Relaxed structures from a DFT study of an O vacancy near the interface of amorphous Al2O3 on amorphous In3GaZn2O8

They can include metastable forms and reference structures, such as a clean host or a free molecule. Learned potentials proposed many of the starting structures, and made any amorphous part.

A periodic cell (Al52Ga10In30O157Zn20, charge +1, net moment 1 μB), relaxed in r2SCAN:
269
Lattice="11 0 0 0 11 0 0 0 26.1985" pbc="T T T"
O 0.333 10.069 0.215
O 7.539 9.475 0.253
In 8.242 3.516 0.399
In 2.56 3.749 0.64
O 5.549 7.163 0.627
Zn 6.922 0.238 0.798
Zn 3.596 0.34 0.771
O 9.235 5.178 1.01
Ga 5.737 5.273 1.044
In 3.474 7.453 1.095
In 9.396 9.109 1.083
O 5.981 3.196 1.152
O 1.321 7.735 1.166
O 3.861 5.218 1.419
In 0.094 6.033 1.419
Zn 0.054 2.433 1.617
O 9.19 2.235 1.707
O 3.281 9.672 1.73
O 3.304 2.042 1.91
Zn 1.346 9.711 1.959
O 1.052 3.978 2.278
O 5.859 0.11 2.434
O 9.446 7.498 2.423
O 0.875 0.797 2.55
O 8.871 10.515 2.586
Zn 8.473 5.725 2.711
In 5.34 2.124 2.791
O 6.539 5.629 2.755
O 3.956 7.262 3.159
Zn 4.133 5.188 3.416
Ga 10.35 0.106 3.493
Ga 2.346 1.547 3.46
Zn 8.883 2.738 3.525
In 4.306 9.457 3.549
O 0.569 6.512 3.622
O 0.262 9.45 3.65
O 7.175 1.98 3.926
O 9.455 4.51 4.017
Ga 10.204 7.747 4.13
In 7.29 10.702 4.133
O 4.713 3.525 4.216
O 6.167 8.931 4.223
O 3.548 0.364 4.255
In 0.66 4.436 4.321
Zn 2.313 7.124 4.251
In 6.442 6.89 4.548
O 10.055 1.505 4.603
O 2.665 5.299 4.829
O 1.785 2.568 4.892
O 8.556 7.137 5.033
O 2.952 8.704 5.199
Zn 1.196 9.5 5.391
In 6.344 2.877 5.623
O 8.836 10.162 5.611
O 6.878 4.985 5.671
O 10.863 8.109 5.919
Zn 4.34 0.517 5.994
O 6.372 0.514 5.958
In 8.977 5.001 6.061
In 3.176 3.873 6.16
O 0.118 4.835 6.32
O 5.218 6.927 6.267
In 9.185 1.058 6.466
Zn 1.225 1.571 6.533
O 4.54 2.365 6.617
O 8.16 2.956 6.766
In 8.885 8.407 6.861
O 1.317 10.638 6.905
Zn 0.405 6.566 7.061
In 3.881 8.2 7.065
Zn 5.897 5.463 7.302
O 4.365 10.251 7.502
O 10.668 1.89 7.561
O 2.14 2.862 7.731
O 9.381 6.436 7.669
O 1.813 7.752 7.881
In 6.486 10.75 7.939
O 4.205 4.718 8.06
O 7.212 8.758 8.083
Ga 0.976 9.463 8.247
O 8.378 0.556 8.375
In 4.007 2.551 8.696
O 10.222 9.182 8.815
O 5.95 1.67 8.898
In 7.781 2.751 8.865
O 6.845 4.815 8.927
In 0.404 3.022 9.095
Zn 8.662 5.588 9.25
O 4.39 8.034 9.216
In 3.962 10.136 9.607
O 9.457 3.832 9.701
Zn 2.317 7.492 9.816
O 3.258 1.036 9.938
O 1.884 9.627 9.899
In 4.886 5.17 10.019
In 6.516 8.183 9.987
In 9.339 0.069 10.127
Ga 10.157 8.055 10.348
O 5.974 10.229 10.252
O 10.897 1.357 10.421
O 1.846 3.77 10.396
O 8.501 7.2 10.41
O 0.54 6.913 10.609
Zn 1.545 0.458 10.707
O 4.644 3.219 10.71
Zn 5.962 1.471 10.895
O 7.965 1.62 10.865
O 3.233 6.288 11.021
O 6.054 6.445 11.219
O 9.86 9.528 11.508
Ga 3.021 2.853 11.599
In 9.256 2.9 11.843
In 1.391 5.336 11.837
Zn 7.964 6.312 12.116
O 2.151 1.381 12.334
O 10.848 3.99 12.416
In 4.501 7.067 12.486
O 7.967 4.486 12.584
O 5.255 1.235 12.698
O 5.861 8.617 12.735
O 2.969 4.224 12.837
Zn 5.398 10.401 12.954
O 10.024 1.404 13.305
Ga 9.898 9.012 13.295
O 8.575 7.676 13.394
Ga 0.846 1.462 13.602
In 2.459 9.493 13.617
O 0.59 8.41 13.729
O 0.855 5.693 13.985
O 3.301 7.507 14.013
Al 10.934 4.232 14.144
Ga 5.877 2.07 14.208
O 5.662 3.913 14.221
Al 7.529 4.211 14.275
O 7.684 2.408 14.461
Zn 3.789 4.384 14.479
In 7.06 8.506 14.569
O 1.291 10.977 14.581
O 0.944 2.915 14.729
O 6.377 10.481 14.688
O 9.382 9.941 14.819
Al 0.722 7.113 14.931
O 9.409 4.508 15.001
In 9.131 1.077 15.214
O 7.25 5.723 15.324
O 3.021 9.379 15.707
O 10.155 7.268 15.809
O 5.231 1.579 15.929
O 4.011 5.787 15.919
Al 8.939 5.972 15.948
Al 3.586 7.645 15.896
O 5.575 7.691 15.926
O 1.868 6.89 16.226
Al 6.144 0.08 16.317
O 3.005 3.538 16.276
Al 9.729 8.971 16.302
Al 1.793 10.536 16.27
Al 5.74 5.862 16.386
Al 1.194 2.648 16.497
O 8.039 8.473 16.602
O 10.369 2.083 16.674
Al 2.327 5.206 16.712
O 7.826 0.403 16.808
O 2.035 1.158 16.883
O 0.253 9.728 16.936
Al 4.527 2.869 16.974
O 0.627 4.327 17.027
O 5.72 4.187 17.206
Al 9.754 3.587 17.409
O 5.464 9.853 17.384
O 8.861 5.168 17.517
Al 6.508 8.287 17.487
O 8.018 2.893 17.833
O 3.816 7.769 17.864
O 6.588 6.425 17.953
Al 7.24 4.465 18.115
O 2.562 10.271 18.21
Al 7.895 1.24 18.362
Al 4.06 9.423 18.356
O 4.179 2.046 18.464
O 2.52 5.318 18.459
Al 2.509 1.147 18.724
Al 0.802 9.64 18.677
O 1.404 2.598 18.814
Al 2.676 6.98 18.964
Al 1.083 4.392 19.11
O 6.437 0.624 19.162
O 10.172 3.515 19.193
O 1.297 8.022 19.168
O 6.791 8.57 19.241
O 10.121 9.119 19.281
O 9.306 0.909 19.38
O 0.008 5.778 19.449
O 0.767 0.233 19.563
Al 10.862 1.876 19.556
Al 7.179 6.839 19.69
O 7.47 4.773 19.865
Al 10.632 7.465 19.918
Al 5.045 1.573 19.98
Al 9.403 5.066 19.969
O 8.89 6.838 20.037
O 4.498 9.391 20.142
Al 6.346 10.021 20.295
Al 9.448 10.377 20.276
O 3.318 0.909 20.41
O 3.396 6.811 20.558
O 1.806 4.34 20.912
O 5.895 6.424 20.867
O 5.887 2.866 20.967
O 7.937 10.24 21.075
O 0.41 1.928 21.288
Al 6.101 4.67 21.321
Al 4.792 7.797 21.303
O 5.537 0.398 21.39
Al 0.924 0.213 21.477
Al 3.759 10.509 21.491
O 9.807 4.659 21.643
O 0.117 7.451 21.632
O 2.044 9.844 21.551
Al 2.912 5.526 21.656
O 10.38 10.429 21.75
O 6.134 8.816 21.968
Al 1.345 3.119 22.101
O 4.332 4.601 22.209
Al 6.478 1.707 22.303
Al 1.666 8.178 22.398
Al 0.08 5.778 22.539
O 3.592 8.297 22.59
O 8.141 2.301 22.69
Al 7.523 9.592 22.663
O 7.151 4.871 22.827
O 1.856 6.33 22.818
O 2.736 2.43 23.009
Al 8.783 4.098 22.978
O 0.614 4.07 23.343
O 3.949 10.929 23.302
O 0.987 0.436 23.442
Al 10.412 10.01 23.444
Al 4.114 3.42 23.516
O 8.941 8.91 23.483
O 6.999 0.097 23.574
O 5.558 2.405 23.688
O 9.791 5.897 23.788
Al 2.621 0.878 23.889
O 0.707 8.82 23.87
O 4.961 6.439 24.089
Al 6.512 5.768 24.236
Al 4.101 7.91 24.216
Al 8.509 1.503 24.261
Al 9.207 7.388 24.431
Al 5.379 10.804 24.352
O 9.801 0.327 24.582
O 9.311 3.363 24.603
O 7.511 7.119 24.849
O 5.344 9.1 24.824
Al 0.038 3.865 24.972
O 3.982 3.397 25.3
Al 0.502 0.613 25.37
O 2.776 8.046 25.351
O 2.321 0.627 25.567
Al 5.66 2.593 25.591
O 6.564 4.606 25.573
Al 0.984 8.412 25.63
O 7.431 1.787 25.657
O 5.161 0.768 25.833
O 10.229 7.768 25.814
Al 6.511 8.216 25.832
O 0.434 2.342 25.86
O 0.998 4.961 25.976

A periodic cell (Al52Ga10In30O157Zn20, charge +2), relaxed in r2SCAN:
269
Lattice="11 0 0 0 11 0 0 0 26.1985" pbc="T T T"
O 0.32 10.075 0.218
O 7.527 9.487 0.256
In 8.24 3.53 0.39
In 2.558 3.772 0.629
O 5.544 7.176 0.623
Zn 6.894 0.247 0.774
Zn 3.587 0.352 0.766
O 9.228 5.19 1.016
Ga 5.736 5.291 1.034
O 5.982 3.224 1.142
In 3.471 7.466 1.088
In 9.385 9.113 1.073
O 1.317 7.745 1.169
O 3.859 5.234 1.415
In 0.088 6.048 1.418
Zn 0.058 2.477 1.595
O 9.198 2.245 1.694
O 3.279 9.681 1.726
O 3.308 2.061 1.905
Zn 1.345 9.71 1.952
O 1.053 4.009 2.282
O 5.841 0.13 2.427
O 9.446 7.516 2.436
O 0.877 0.825 2.509
O 8.873 10.515 2.587
Zn 8.464 5.745 2.708
In 5.344 2.15 2.769
O 6.53 5.644 2.76
O 3.953 7.277 3.16
Ga 10.368 0.139 3.437
Ga 2.335 1.566 3.44
Zn 4.135 5.205 3.404
Zn 8.895 2.764 3.505
In 4.303 9.469 3.543
O 0.567 6.539 3.643
O 0.269 9.482 3.665
O 7.186 2.009 3.892
O 9.456 4.53 4.019
Ga 10.205 7.775 4.141
In 7.29 10.717 4.092
O 4.701 3.532 4.212
Zn 2.314 7.143 4.248
O 6.17 8.944 4.199
O 3.469 0.34 4.263
In 0.659 4.46 4.325
In 6.445 6.913 4.548
O 10.058 1.504 4.58
O 2.673 5.321 4.835
O 1.78 2.58 4.883
O 8.56 7.158 5.053
O 2.971 8.699 5.225
Zn 1.221 9.523 5.394
In 6.347 2.892 5.587
O 6.868 4.995 5.665
O 8.737 10.177 5.687
O 6.298 0.54 5.855
O 10.862 8.15 5.942
Zn 4.282 0.539 5.978
In 3.183 3.871 6.132
In 8.97 5.027 6.054
O 0.108 4.848 6.332
O 5.325 7.016 6.343
In 9.216 1.081 6.442
Zn 1.264 1.555 6.521
O 4.551 2.379 6.616
O 8.161 2.953 6.749
In 8.879 8.415 6.889
O 1.404 10.628 6.936
Zn 0.406 6.585 7.054
In 3.889 8.212 7.087
Zn 5.905 5.463 7.301
O 4.399 10.277 7.514
O 10.71 1.83 7.564
O 2.149 2.874 7.712
O 9.367 6.454 7.681
In 6.523 10.778 7.78
O 1.832 7.744 7.905
O 4.214 4.734 8.064
O 7.252 8.855 8.2
Ga 1.012 9.453 8.264
O 8.377 0.586 8.352
In 4.012 2.562 8.677
In 7.772 2.728 8.846
O 10.259 9.193 8.843
O 5.929 1.584 8.89
O 6.857 4.774 8.922
In 0.405 3.019 9.068
Zn 8.662 5.577 9.255
O 4.392 8.087 9.256
In 4.005 10.21 9.606
O 9.464 3.817 9.676
Zn 2.364 7.481 9.835
O 1.935 9.634 9.929
O 3.225 1.091 9.975
In 4.923 5.144 10.016
In 6.509 8.213 10.048
In 9.332 0.045 10.091
O 10.859 1.366 10.425
O 1.865 3.678 10.396
O 8.521 7.193 10.418
Ga 10.184 8.035 10.361
O 0.585 6.907 10.628
O 5.878 10.198 10.593
Zn 1.486 0.444 10.661
O 4.677 3.198 10.696
Zn 5.972 1.558 10.906
O 7.96 1.606 10.851
O 3.262 6.238 11.043
O 6.078 6.427 11.205
O 9.859 9.524 11.507
Ga 3.048 2.706 11.564
In 9.263 2.881 11.817
In 1.426 5.256 11.809
Zn 7.99 6.301 12.12
O 2.156 1.209 12.358
O 10.85 3.972 12.405
O 7.959 4.465 12.547
In 4.538 7.006 12.499
O 5.236 1.23 12.69
Zn 5.703 10.404 12.726
O 2.946 4.073 12.82
O 5.873 8.536 12.803
O 10.013 1.383 13.299
Ga 9.849 9.02 13.292
O 8.57 7.665 13.407
Ga 0.827 1.456 13.591
O 0.545 8.383 13.715
In 2.326 9.483 13.783
O 3.297 7.668 13.933
O 0.895 5.666 13.977
Al 10.931 4.226 14.133
Ga 5.862 2.06 14.197
O 5.65 3.91 14.187
Al 7.515 4.209 14.243
O 7.671 2.409 14.45
Zn 3.762 4.308 14.459
In 7.048 8.492 14.596
O 6.429 10.502 14.635
O 1.278 10.995 14.638
O 0.934 2.899 14.716
O 9.4 9.944 14.832
O 9.392 4.532 14.948
Al 0.674 7.076 14.923
In 9.106 1.078 15.214
O 7.225 5.734 15.289
O 3.993 5.813 15.827
O 10.134 7.263 15.811
O 3.024 9.411 15.759
O 5.217 1.574 15.918
Al 8.912 5.968 15.924
Al 3.587 7.668 15.916
O 5.549 7.7 15.931
O 1.867 6.922 16.182
Al 6.144 0.074 16.277
O 3.001 3.555 16.26
Al 9.722 8.973 16.319
Al 5.719 5.863 16.36
Al 1.795 10.558 16.366
Al 1.169 2.667 16.494
O 8.026 8.475 16.604
O 10.349 2.099 16.662
Al 2.308 5.223 16.681
O 7.814 0.403 16.805
O 2.028 1.195 16.901
Al 4.513 2.865 16.969
O 0.616 4.35 16.989
O 0.245 9.735 16.959
O 5.694 4.199 17.18
Al 9.717 3.582 17.417
O 5.455 9.86 17.359
O 8.829 5.16 17.484
Al 6.493 8.29 17.493
O 7.984 2.893 17.832
O 6.567 6.427 17.938
O 3.798 7.786 17.859
Al 7.212 4.473 18.105
O 2.549 10.289 18.21
Al 7.87 1.239 18.364
O 2.505 5.343 18.429
Al 4.057 9.443 18.355
O 4.165 2.064 18.47
Al 2.493 1.18 18.748
Al 0.782 9.651 18.71
O 1.381 2.627 18.814
Al 2.666 6.994 18.968
Al 1.08 4.416 19.112
O 6.415 0.621 19.162
O 10.144 3.527 19.187
O 1.284 8.031 19.17
O 6.769 8.573 19.24
O 10.106 9.132 19.294
O 9.29 0.919 19.376
O 10.99 5.787 19.438
O 0.759 0.258 19.564
Al 10.84 1.894 19.564
Al 7.161 6.839 19.686
O 7.453 4.785 19.853
Al 10.613 7.471 19.921
Al 5.034 1.581 19.984
Al 9.386 5.075 19.972
O 8.874 6.845 20.025
O 4.481 9.405 20.136
Al 6.329 10.027 20.302
Al 9.428 10.393 20.284
O 3.304 0.924 20.416
O 3.389 6.819 20.555
O 1.801 4.359 20.903
O 5.882 6.431 20.864
O 5.88 2.874 20.963
O 7.92 10.251 21.078
O 0.395 1.949 21.291
Al 6.087 4.677 21.32
Al 4.782 7.805 21.304
O 5.521 0.406 21.393
Al 0.908 0.234 21.491
O 2.022 9.858 21.542
Al 3.742 10.516 21.496
O 9.797 4.671 21.641
O 0.1 7.461 21.631
Al 2.904 5.541 21.66
O 10.363 10.45 21.754
O 6.121 8.827 21.964
Al 1.339 3.138 22.097
O 4.322 4.611 22.206
Al 6.471 1.715 22.302
Al 1.65 8.194 22.396
Al 0.07 5.792 22.541
O 3.579 8.321 22.581
O 8.134 2.311 22.687
Al 7.509 9.601 22.666
O 7.142 4.883 22.819
O 1.847 6.35 22.815
O 2.725 2.444 23.007
Al 8.771 4.107 22.975
O 0.612 4.093 23.336
O 3.932 10.943 23.303
O 0.976 0.451 23.44
Al 10.397 10.022 23.447
Al 4.106 3.43 23.511
O 8.93 8.921 23.484
O 6.989 0.109 23.573
O 5.549 2.415 23.683
O 9.783 5.905 23.79
Al 2.608 0.894 23.892
O 0.694 8.834 23.869
O 4.954 6.463 24.073
Al 6.502 5.785 24.225
Al 4.089 7.931 24.208
Al 8.502 1.514 24.259
Al 5.366 10.822 24.347
Al 9.199 7.397 24.429
O 9.792 0.338 24.587
O 9.306 3.374 24.598
O 7.502 7.133 24.844
O 5.333 9.118 24.822
Al 0.032 3.885 24.962
O 3.978 3.414 25.294
O 2.766 8.057 25.348
Al 0.491 0.625 25.373
O 2.309 0.635 25.568
Al 5.657 2.615 25.581
O 6.558 4.621 25.561
Al 0.976 8.421 25.627
O 7.422 1.802 25.652
O 5.152 0.787 25.83
O 0.435 2.361 25.846
O 10.223 7.771 25.814
Al 6.5 8.23 25.825
O 0.989 4.978 25.974

A periodic cell (Al52Ga10In30O157Zn20, charge +2), relaxed in r2SCAN:
269
Lattice="11 0 0 0 11 0 0 0 26.1985" pbc="T T T"
O 7.509 9.441 0.246
O 0.343 10.131 0.199
In 8.299 3.48 0.307
In 2.519 3.771 0.565
O 5.576 7.105 0.608
Zn 3.545 0.395 0.746
Zn 6.861 0.188 0.811
Ga 5.726 5.217 1.033
O 9.242 5.167 0.977
In 3.501 7.441 1.056
In 9.367 9.146 1.098
O 5.957 3.175 1.16
O 1.352 7.778 1.19
O 3.845 5.205 1.405
In 0.074 6.095 1.392
Zn 0.031 2.558 1.545
O 9.185 2.249 1.729
O 3.255 9.714 1.675
O 3.282 2.091 1.895
Zn 1.325 9.75 1.932
O 1.048 4.042 2.273
O 9.353 7.52 2.432
O 5.804 0.098 2.459
O 0.839 0.872 2.501
Zn 8.428 5.723 2.643
O 8.772 10.563 2.568
In 5.288 2.127 2.794
O 6.5 5.601 2.77
O 3.985 7.285 3.127
Ga 10.291 0.218 3.361
Ga 2.3 1.607 3.419
Zn 4.108 5.203 3.387
Zn 8.838 2.774 3.527
In 4.309 9.548 3.453
O 0.498 6.561 3.598
O 0.132 9.514 3.572
O 7.131 1.991 3.921
O 9.412 4.546 3.996
Zn 2.264 7.161 4.069
Ga 10.122 7.784 4.128
In 7.248 10.712 4.147
O 3.519 0.448 4.233
O 4.651 3.533 4.255
In 0.63 4.497 4.295
O 6.1 8.958 4.261
In 6.398 6.92 4.525
O 9.989 1.486 4.617
O 2.657 5.38 4.832
O 1.745 2.627 4.856
O 2.828 8.794 4.985
O 8.503 7.189 5.066
Zn 1.084 9.599 5.268
In 6.319 2.926 5.593
O 6.815 5.038 5.662
O 8.657 10.163 5.759
O 6.234 0.518 5.909
O 10.84 8.168 5.907
Zn 4.232 0.538 6.008
In 8.94 5.08 6.016
In 3.189 3.873 6.085
O 0.083 4.875 6.287
O 5.239 7.044 6.349
In 9.144 1.053 6.492
Zn 1.129 1.63 6.451
O 4.58 2.381 6.695
O 8.154 3.001 6.688
In 3.713 8.251 6.78
O 1.302 10.689 6.802
Zn 0.391 6.606 7.009
In 8.846 8.418 6.956
Zn 5.883 5.505 7.306
O 4.231 10.146 7.501
O 10.628 1.879 7.585
O 9.357 6.462 7.643
O 2.122 2.874 7.652
In 6.428 10.683 7.8
O 1.89 7.787 7.851
O 4.23 4.752 8.086
Ga 0.93 9.497 8.121
O 7.161 8.804 8.264
O 8.173 0.74 8.385
In 3.926 2.605 8.686
O 10.222 9.125 8.726
In 7.996 2.912 8.788
O 6.92 4.8 8.882
In 0.426 3.006 9.091
O 5.359 0.955 9.203
Zn 8.707 5.705 9.289
O 9.601 3.989 9.649
In 3.814 10.545 9.62
O 1.837 9.722 9.748
Zn 2.31 7.614 9.841
In 5.015 5.211 10.031
O 2.797 1.34 10.178
In 8.976 0.156 10.307
O 1.851 3.863 10.303
In 6.763 8.426 10.331
O 4.552 8.778 10.347
Ga 10.259 8.152 10.368
O 10.642 1.417 10.452
O 8.64 7.251 10.483
O 4.701 3.249 10.597
O 0.627 6.988 10.633
O 7.829 2.049 10.726
Zn 1.091 0.234 10.821
O 3.284 6.299 10.93
Zn 5.968 1.721 10.974
O 7.222 10.338 10.989
O 6.118 6.52 11.162
Ga 3.003 2.805 11.373
O 10.134 9.632 11.523
In 9.3 2.997 11.812
In 1.464 5.352 11.804
Zn 7.983 6.334 12.161
In 4.482 7.529 12.173
O 10.889 4.069 12.371
O 1.937 0.388 12.541
O 7.946 4.496 12.546
O 5.278 1.19 12.691
Zn 6.204 10.507 12.715
O 2.856 3.902 12.787
O 6.132 8.595 12.76
O 9.925 1.402 13.261
Ga 9.928 9.014 13.282
O 8.672 7.646 13.415
Ga 0.716 1.257 13.676
O 0.603 8.37 13.712
O 3.377 7.872 13.841
In 2.276 9.678 13.776
O 1.025 5.63 14.016
O 5.646 3.887 14.148
Al 10.999 4.211 14.107
Ga 5.853 2.047 14.212
Al 7.508 4.202 14.23
Zn 3.783 4.336 14.362
O 7.66 2.413 14.488
O 0.942 2.815 14.641
In 7.133 8.477 14.613
O 6.54 10.523 14.674
O 9.38 9.9 14.831
O 9.448 4.53 14.893
Al 0.72 7.079 14.909
O 0.979 10.943 14.898
In 9.076 1.038 15.227
O 7.253 5.715 15.281
O 4.01 5.826 15.741
O 10.174 7.232 15.807
Al 3.609 7.719 15.809
O 3.006 9.47 15.77
O 5.215 1.556 15.927
Al 8.957 5.93 15.894
O 5.582 7.71 15.916
O 3.01 3.549 16.201
O 1.913 6.942 16.164
Al 6.162 0.07 16.296
Al 5.724 5.867 16.32
Al 9.746 8.937 16.324
Al 1.172 2.634 16.426
Al 1.738 10.536 16.457
O 10.346 2.089 16.639
Al 2.347 5.225 16.631
O 8.055 8.448 16.634
O 7.824 0.383 16.852
Al 4.504 2.864 16.95
O 2.034 1.198 16.954
O 0.647 4.304 16.99
O 5.69 4.199 17.149
O 0.214 9.672 17.071
Al 9.713 3.541 17.439
O 5.467 9.857 17.37
O 8.841 5.121 17.453
Al 6.5 8.277 17.492
O 7.971 2.87 17.849
O 3.821 7.786 17.831
O 6.578 6.407 17.93
Al 7.213 4.467 18.08
Al 4.053 9.437 18.339
O 2.529 10.273 18.262
Al 7.871 1.223 18.399
O 2.526 5.332 18.39
O 4.169 2.074 18.469
Al 2.497 1.185 18.766
Al 0.778 9.613 18.791
O 1.38 2.606 18.904
Al 2.696 6.982 18.931
Al 1.114 4.398 19.086
O 6.415 0.594 19.197
O 10.117 3.493 19.214
O 1.299 7.984 19.21
O 6.782 8.551 19.246
O 9.282 0.905 19.422
O 10.121 9.091 19.399
O 0 5.736 19.478
O 0.735 0.232 19.628
Al 10.84 1.878 19.608
Al 7.178 6.815 19.672
O 7.454 4.753 19.844
Al 5.025 1.551 19.967
Al 9.392 5.035 20.016
O 8.884 6.802 20.043
Al 10.626 7.426 19.955
O 4.49 9.387 20.136
Al 6.337 9.997 20.314
Al 9.435 10.379 20.329
O 3.325 0.893 20.418
O 3.432 6.79 20.516
O 5.872 2.849 20.942
O 1.836 4.347 20.888
O 5.907 6.411 20.862
O 7.92 10.219 21.111
O 0.374 1.941 21.343
Al 6.084 4.66 21.288
Al 4.797 7.785 21.271
O 5.516 0.37 21.427
Al 0.886 0.224 21.532
Al 3.737 10.477 21.511
Al 2.941 5.525 21.628
O 2.01 9.848 21.573
O 9.747 4.674 21.729
O 0.109 7.419 21.667
O 10.346 10.443 21.814
O 6.132 8.781 21.967
Al 1.38 3.124 22.08
O 4.346 4.585 22.189
Al 6.409 1.706 22.259
Al 1.665 8.173 22.406
Al 0.144 5.768 22.568
O 3.606 8.313 22.56
O 8.102 2.144 22.684
Al 7.534 9.503 22.673
O 7.136 4.783 22.8
O 1.924 6.351 22.797
Al 8.689 3.871 22.896
O 2.764 2.405 22.966
O 0.7 4.098 23.315
O 3.917 10.902 23.341
O 0.97 0.439 23.481
Al 4.12 3.408 23.497
O 8.962 8.851 23.508
Al 10.418 9.982 23.489
O 5.556 2.37 23.682
O 7.008 10.979 23.651
Al 2.609 0.897 23.901
O 0.718 8.806 23.891
O 10.132 5.939 24.016
O 5 6.419 24.066
Al 8.326 1.224 24.232
Al 6.536 5.705 24.216
Al 4.103 7.87 24.181
Al 5.349 10.746 24.374
O 9.258 3.5 24.546
Al 9.283 7.358 24.49
O 9.765 0.29 24.606
O 7.568 7.039 24.835
O 5.345 9.042 24.82
Al 10.94 4.145 24.887
O 3.986 3.4 25.276
O 2.788 8.034 25.336
Al 0.452 0.732 25.357
O 2.275 0.797 25.587
Al 5.655 2.59 25.591
O 6.551 4.539 25.556
Al 1.004 8.447 25.648
O 7.416 1.744 25.663
O 5.145 0.746 25.836
O 0.336 2.49 25.8
Al 6.531 8.148 25.796
O 10.239 7.819 25.899
O 1.026 5.061 25.975
